Relaxed surfaces of Mn4Ca4SbSn3 (P4mm)

Miller indices refer to the conventional cell with roughly a = 6.4 Å, c = 7.4 Å. A slab's termination, or an adsorbate's site, needn't be the most stable one. Unless it was free, the lattice is the bulk crystal's, which may come from another functional.

A (001) slab (8 Ca, 8 Mn, 2 Sb and 6 Sn atoms), relaxed in r2SCAN with the first 8 atoms held:
24
Lattice="6.3297 0 0 0 6.3297 0 0 0 27.4276" pbc="T T F"
Sb 0 0 11.671
Sn 3.165 3.165 11.714
Ca 3.165 0 12.44
Ca 0 3.165 12.44
Ca 0 0 15.003
Ca 3.165 3.165 14.988
Sn 3.165 0 15.756
Sn 0 3.165 15.756
Ca 0 0 7.602
Ca 3.165 3.165 7.599
Sn 3.165 0 8.27
Sn 0 3.165 8.27
Mn 1.605 1.605 9.97
Mn 4.725 1.605 9.97
Mn 1.605 4.725 9.97
Mn 4.725 4.725 9.97
Mn 1.622 1.622 17.441
Mn 4.708 1.622 17.442
Mn 1.622 4.708 17.442
Mn 4.708 4.708 17.441
Sb 0 0 19.121
Sn 3.165 3.165 19.25
Ca 3.165 0 19.781
Ca 0 3.165 19.781
